Relaxed structures: Cmcm TiSi2(010) on R-3c AlF3(01-12)

2 cells of TiSi2(010) on 1 of AlF3(01-12), with [101] along [2-1-10]; the film is strained by −0.2% and −4.4% in the plane and +1.4% along its normal. The learned potential PET-MAD placed the film on the substrate, for up to three pairs of terminations. DFT then relaxed up to 6 Å on each side of the interface, with the rest of the substrate held and the rest of the film rigid, and the same atoms of each slab alone.

The interface (12 Al, 36 F, 16 Si and 8 Ti atoms), relaxed in r2SCAN+rVV10:
72
Lattice="4.7951 0 0 0 4.9969 0 0 0 48" pbc="T T F"
F 4.311 1.122 6.763
F 1.519 2.048 8.144
F 1.106 4.502 8.089
Al 0.034 0.986 8.345
Al 2.393 3.463 8.693
F 3.426 4.879 8.806
F 3.85 2.482 8.855
F 0.468 0.884 10.198
F 1.852 3.39 10.338
F 3.352 1.811 11.639
F 3.835 4.304 11.636
Al 0.007 0.793 11.958
Al 2.402 3.288 12.037
F 0.957 2.273 12.355
F 1.441 4.771 12.355
F 4.311 0.692 13.734
F 2.882 3.191 13.734
F 1.441 1.61 15.114
F 0.957 4.108 15.114
Al 0 0.593 15.463
Al 2.398 3.092 15.463
F 3.839 2.075 15.812
F 3.354 4.573 15.812
F 0.484 0.494 17.192
F 1.913 2.993 17.192
F 3.354 1.412 18.571
F 3.839 3.911 18.571
Al 0 0.395 18.92
Al 2.398 2.894 18.92
F 0.957 1.877 19.269
F 1.441 4.376 19.269
F 4.311 0.297 20.649
F 2.882 2.795 20.649
F 1.451 1.199 22.018
F 0.954 3.696 22.022
Al 0.004 0.186 22.375
Al 2.398 2.684 22.383
F 3.842 1.669 22.733
F 3.352 4.17 22.731
F 0.514 0.076 24.097
F 1.892 2.57 24.115
F 3.343 0.957 25.454
F 3.814 3.516 25.454
Al 2.384 2.458 25.847
Al 4.787 4.963 25.81
F 0.934 1.42 26.217
F 1.379 3.926 26.228
F 2.989 2.353 27.448
Si 3.661 4.905 28.926
Ti 3.502 2.412 29.434
Ti 1.23 4.966 29.573
Si 1.112 2.466 30.127
Si 4.513 3.921 31.362
Si 2.441 1.131 31.502
Ti 4.774 1.336 32.31
Ti 2.212 3.679 32.303
Si 1.092 0.01 34.29
Si 3.491 0.014 34.29
Si 1.092 2.513 34.317
Si 3.492 2.514 34.282
Ti 2.291 1.263 36.316
Ti 4.688 3.762 36.316
Si 4.688 1.263 36.959
Si 2.291 3.761 36.959
Si 1.092 0.014 38.59
Si 3.489 2.512 38.59
Ti 3.49 0.013 39.119
Ti 1.093 2.511 39.119
Si 2.292 1.264 41.163
Si 4.691 1.26 41.17
Si 2.294 3.759 41.17
Si 4.689 3.762 41.163

The strained slab of Cmcm TiSi2(010) alone (16 Si and 8 Ti atoms), relaxed in r2SCAN+rVV10:
24
Lattice="4.7951 0 0 0 4.9969 0 0 0 25.6" pbc="T T F"
Si 2.978 4.788 6.31
Ti 2.975 2.29 6.865
Ti 0.58 4.792 6.918
Si 0.577 2.293 7.476
Si 1.926 0.903 8.805
Si 4.021 3.685 8.799
Ti 4.257 1.122 9.671
Ti 1.692 3.466 9.671
Si 2.974 2.294 11.646
Si 0.576 2.294 11.684
Si 0.576 4.792 11.657
Si 2.974 4.793 11.653
Ti 1.775 1.045 13.688
Ti 4.173 3.543 13.688
Si 4.173 1.044 14.33
Si 1.775 3.543 14.33
Si 2.974 2.294 15.962
Si 0.576 4.793 15.962
Ti 0.577 2.293 16.49
Ti 2.975 4.791 16.49
Si 1.776 1.045 18.534
Si 4.176 1.042 18.541
Si 1.778 3.54 18.541
Si 4.174 3.544 18.534

The interface (12 Al, 36 F, 16 Si and 8 Ti atoms), relaxed in r2SCAN+rVV10:
72
Lattice="4.7951 0 0 0 4.9969 0 0 0 48" pbc="T T F"
F 4.311 1.122 6.667
F 1.519 2.048 8.048
F 1.106 4.502 7.993
Al 0.034 0.986 8.249
Al 2.393 3.463 8.598
F 3.426 4.879 8.71
F 3.85 2.482 8.759
F 0.468 0.884 10.102
F 1.852 3.39 10.242
F 3.352 1.811 11.543
F 3.835 4.304 11.54
Al 0.007 0.793 11.862
Al 2.402 3.288 11.941
F 0.957 2.273 12.259
F 1.441 4.771 12.259
F 4.311 0.692 13.638
F 2.882 3.191 13.638
F 1.441 1.61 15.018
F 0.957 4.108 15.018
Al 0 0.593 15.367
Al 2.398 3.092 15.367
F 3.839 2.075 15.716
F 3.354 4.573 15.716
F 0.484 0.494 17.096
F 1.913 2.993 17.096
F 3.354 1.412 18.475
F 3.839 3.911 18.475
Al 0 0.395 18.824
Al 2.398 2.894 18.824
F 0.957 1.877 19.173
F 1.441 4.376 19.173
F 4.311 0.297 20.553
F 2.882 2.795 20.553
F 1.437 1.21 21.941
F 0.943 3.709 21.942
Al 4.786 0.199 22.302
Al 2.395 2.698 22.269
F 3.841 1.693 22.63
F 3.335 4.186 22.629
F 0.426 0.106 24.046
F 1.939 2.598 24.001
F 3.331 1.006 25.486
F 3.853 3.529 25.481
Al 2.383 2.519 25.713
Al 0.006 0.024 25.839
F 1.48 4.029 26.034
F 0.914 1.553 26.05
F 2.762 2.416 27.457
Si 4.772 4.922 28.74
Si 2.438 2.425 29.21
Ti 0.038 2.423 29.874
Ti 2.413 4.923 29.862
Si 3.625 1.174 31.843
Si 1.228 3.673 31.842
Si 1.228 1.175 31.853
Si 3.625 3.674 31.852
Ti 2.427 2.424 33.898
Ti 0.028 4.922 33.902
Si 0.029 2.424 34.498
Si 2.427 4.922 34.498
Si 1.228 1.176 36.105
Si 3.625 3.675 36.105
Ti 3.625 1.175 36.692
Ti 1.228 3.674 36.692
Si 0.031 2.428 38.708
Si 2.429 2.426 38.702
Si 0.031 4.925 38.702
Si 2.429 4.927 38.708
Ti 1.225 1.175 40.675
Ti 3.622 3.674 40.675
Si 3.623 1.175 41.325
Si 1.225 3.674 41.325

The strained slab of Cmcm TiSi2(010) alone (16 Si and 8 Ti atoms), relaxed in r2SCAN+rVV10:
24
Lattice="4.7951 0 0 0 4.9969 0 0 0 25.6" pbc="T T F"
Si 2.451 2.423 6.769
Si 0.054 4.921 6.767
Ti 0.054 2.423 7.403
Ti 2.451 4.921 7.404
Si 1.251 1.173 9.376
Si 3.65 1.174 9.377
Si 1.252 3.672 9.377
Si 3.65 3.672 9.376
Ti 2.45 2.422 11.393
Ti 0.053 4.921 11.393
Si 0.053 2.422 12.005
Si 2.45 4.921 12.005
Si 1.251 1.175 13.612
Si 3.649 3.673 13.612
Ti 3.649 1.173 14.2
Ti 1.251 3.672 14.2
Si 0.054 2.427 16.216
Si 2.452 2.425 16.21
Si 0.054 4.923 16.21
Si 2.452 4.925 16.216
Ti 1.248 1.174 18.182
Ti 3.646 3.672 18.182
Si 3.646 1.173 18.832
Si 1.248 3.672 18.832

The interface (12 Al, 36 F, 16 Si and 8 Ti atoms), relaxed in r2SCAN+rVV10:
72
Lattice="4.7951 0 0 0 4.9969 0 0 0 48" pbc="T T F"
F 4.311 1.122 6.963
F 1.519 2.048 8.343
F 1.106 4.502 8.289
Al 0.034 0.986 8.544
Al 2.393 3.463 8.893
F 3.426 4.879 9.006
F 3.85 2.482 9.055
F 0.468 0.884 10.398
F 1.852 3.39 10.537
F 3.352 1.811 11.839
F 3.835 4.304 11.836
Al 0.007 0.793 12.158
Al 2.402 3.288 12.237
F 0.957 2.273 12.555
F 1.441 4.771 12.555
F 4.311 0.692 13.934
F 2.882 3.191 13.934
F 1.441 1.61 15.313
F 0.957 4.108 15.313
Al 0 0.593 15.663
Al 2.398 3.092 15.663
F 3.839 2.075 16.012
F 3.354 4.573 16.012
F 0.484 0.494 17.391
F 1.913 2.993 17.391
F 3.354 1.412 18.77
F 3.839 3.911 18.77
Al 0 0.395 19.12
Al 2.398 2.894 19.12
F 0.957 1.877 19.469
F 1.441 4.376 19.469
F 4.311 0.297 20.848
F 2.882 2.795 20.848
F 1.439 1.206 22.238
F 0.935 3.703 22.239
Al 4.785 0.197 22.594
Al 2.391 2.696 22.566
F 3.842 1.695 22.913
F 3.332 4.186 22.913
F 0.411 0.097 24.338
F 1.941 2.592 24.298
F 3.321 1.006 25.815
F 3.842 3.52 25.801
Al 2.366 2.518 26.023
Al 4.791 0.017 26.126
F 0.907 1.539 26.329
F 1.46 4.027 26.324
F 2.705 2.447 27.773
Si 4.688 4.994 28.918
Si 0.086 2.405 29.591
Si 2.434 2.373 29.561
Si 2.332 4.893 29.604
Ti 3.607 3.63 31.511
Ti 1.224 1.135 31.606
Si 3.615 1.137 32.079
Si 1.216 3.629 32.072
Si 2.423 2.392 33.711
Si 0.019 4.878 33.698
Ti 0.022 2.387 34.305
Ti 2.42 4.885 34.305
Si 1.222 1.137 36.303
Si 3.62 1.138 36.295
Si 1.222 3.636 36.295
Si 3.619 3.635 36.303
Ti 2.418 2.385 38.259
Ti 0.02 4.884 38.259
Si 0.02 2.384 38.995
Si 2.418 4.883 38.995
Si 1.215 1.135 40.745
Si 3.613 3.633 40.745
Ti 3.614 1.134 40.943
Ti 1.216 3.632 40.943

The strained slab of Cmcm TiSi2(010) alone (16 Si and 8 Ti atoms), relaxed in r2SCAN+rVV10:
24
Lattice="4.7951 0 0 0 4.9969 0 0 0 25.6" pbc="T T F"
Si 2.397 2.293 6.971
Si 4.794 2.293 7.02
Si 2.397 4.792 7.019
Si 4.794 4.792 6.973
Ti 1.198 1.043 9.114
Ti 3.595 3.542 9.114
Si 3.595 1.044 9.587
Si 1.197 3.542 9.587
Si 2.397 2.293 11.241
Si 4.794 4.792 11.241
Ti 4.794 2.293 11.906
Ti 2.397 4.792 11.906
Si 1.198 1.044 13.904
Si 3.597 1.045 13.896
Si 1.199 3.543 13.896
Si 3.596 3.542 13.904
Ti 2.394 2.292 15.86
Ti 4.792 4.791 15.86
Si 4.792 2.291 16.596
Si 2.395 4.79 16.596
Si 1.192 1.041 18.346
Si 3.589 3.54 18.346
Ti 3.591 1.041 18.544
Ti 1.193 3.539 18.544
